Relaxed structures: Fd-3m ScNi2(111) on P4/nmm PrOCl(001)

5 cells of ScNi2(111) on 6 of PrOCl(001), with [1-21] along [100]; the film is strained by +1.0% and −2.9% in the plane and +0.8% along its normal. The learned potential PET-MAD placed the film on the substrate, for up to three pairs of terminations. DFT then relaxed up to 6 Å on each side of the interface, with the rest of the substrate held and the rest of the film rigid, and the same atoms of each slab alone.

The strained slab of Fd-3m ScNi2(111) alone (60 Ni and 30 Sc atoms), relaxed in r2SCAN+rVV10:
90
Lattice="-8.1358 0 0 -4.0679 -12.2037 0 0 0 25.6" pbc="T T F"
Sc -4.028 -11.352 7.268
Sc -8.096 -8.912 7.268
Sc -4.028 -6.471 7.268
Sc -8.096 -4.03 7.268
Sc -4.028 -1.589 7.268
Ni -8.079 -11.354 8.582
Ni -10.135 -10.117 8.588
Ni -6.07 -10.148 8.586
Ni -4.011 -8.913 8.582
Ni -10.138 -7.707 8.586
Ni -6.067 -7.676 8.588
Ni -8.079 -6.473 8.582
Ni -6.07 -5.266 8.586
Ni -1.999 -5.235 8.588
Ni -4.011 -4.032 8.582
Ni -6.067 -2.794 8.588
Ni -2.002 -2.826 8.586
Ni -8.079 -1.591 8.582
Ni -6.07 -0.385 8.586
Ni -1.999 -0.354 8.588
Sc -4.033 -11.351 10.102
Sc -8.101 -8.91 10.102
Sc -4.033 -6.469 10.102
Sc -8.1 -4.028 10.102
Sc -4.033 -1.588 10.102
Ni -9.465 -11.352 10.526
Ni -5.397 -8.911 10.526
Ni -9.465 -6.47 10.526
Ni -5.397 -4.03 10.526
Ni -1.33 -1.589 10.526
Sc -6.771 -11.352 11.062
Sc -10.839 -8.911 11.062
Sc -6.771 -6.47 11.062
Sc -2.703 -4.029 11.062
Sc -6.771 -1.589 11.062
Ni -10.839 -11.35 12.525
Ni -8.809 -10.133 12.525
Ni -4.742 -10.127 12.525
Ni -6.771 -8.91 12.525
Ni -8.81 -7.686 12.525
Ni -4.741 -7.693 12.525
Ni -2.703 -6.469 12.525
Ni -8.809 -5.252 12.525
Ni -4.742 -5.245 12.525
Ni -6.771 -4.028 12.525
Ni -8.81 -2.805 12.525
Ni -4.741 -2.811 12.525
Ni -2.703 -1.587 12.525
Ni -4.742 -0.364 12.525
Ni -0.673 -0.371 12.525
Sc -6.778 -11.35 14.026
Sc -10.846 -8.909 14.026
Sc -6.778 -6.468 14.026
Sc -2.71 -4.028 14.026
Sc -6.778 -1.587 14.026
Ni -4.083 -11.35 14.498
Ni -8.151 -8.909 14.498
Ni -4.083 -6.469 14.498
Ni -8.151 -4.028 14.498
Ni -4.083 -1.587 14.498
Sc -9.524 -11.349 15.012
Sc -5.456 -8.908 15.012
Sc -9.524 -6.468 15.012
Sc -5.456 -4.027 15.012
Sc -1.388 -1.586 15.012
Ni -5.451 -11.352 16.457
Ni -7.487 -10.129 16.453
Ni -3.424 -10.125 16.45
Ni -9.519 -8.911 16.457
Ni -7.492 -7.685 16.45
Ni -3.419 -7.688 16.453
Ni -5.451 -6.471 16.457
Ni -7.487 -5.247 16.453
Ni -3.424 -5.244 16.45
Ni -1.383 -4.03 16.457
Ni -7.492 -2.803 16.45
Ni -3.419 -2.807 16.453
Ni -5.451 -1.589 16.457
Ni -7.487 -0.366 16.453
Ni -3.424 -0.362 16.45
Sc -9.537 -11.352 17.982
Sc -5.469 -8.912 17.982
Sc -9.537 -6.471 17.982
Sc -5.469 -4.03 17.982
Sc -1.401 -1.589 17.982
Ni -6.827 -11.348 18.344
Ni -10.895 -8.907 18.344
Ni -6.827 -6.466 18.344
Ni -2.76 -4.025 18.344
Ni -6.827 -1.585 18.344
